Relaxed surfaces of CuAlP2Se6 (R3)

Miller indices refer to the conventional cell with roughly a = 6.3 Å, c = 20.8 Å. A slab's termination, or an adsorbate's site, needn't be the most stable one. Unless it was free, the lattice is the bulk crystal's, which may come from another functional.

A (0001) slab with H added as an adsorbate (Al2Cu2HP4Se12, net moment 1 μB), relaxed in RPBE with the first 10 atoms held:
21
Lattice="6.3 0 0 -3.15 5.456 0 0 0 24.2731" pbc="T T F"
Se 2.32 0.15 5.735
Se 5.01 1.934 5.735
Se 2.12 3.372 5.735
Cu 0 0 6.146
P 0 3.637 6.417
Al 3.15 1.819 7.664
P 0 3.637 8.666
Se 4.153 0.073 9.216
Se 1.137 1.823 9.216
Se 4.161 3.56 9.216
Se 2.16 0.072 14.476
Se -0.94 1.826 14.48
Se 2.242 3.717 14.477
P 3.252 1.871 15.321
Al 0.105 0.051 16.043
Cu 0.102 3.689 16.027
Se 0.955 1.833 17.746
Se -1.929 3.876 17.745
Se 1.281 5.347 17.74
P 3.253 1.867 17.828
H 3.256 1.864 19.266
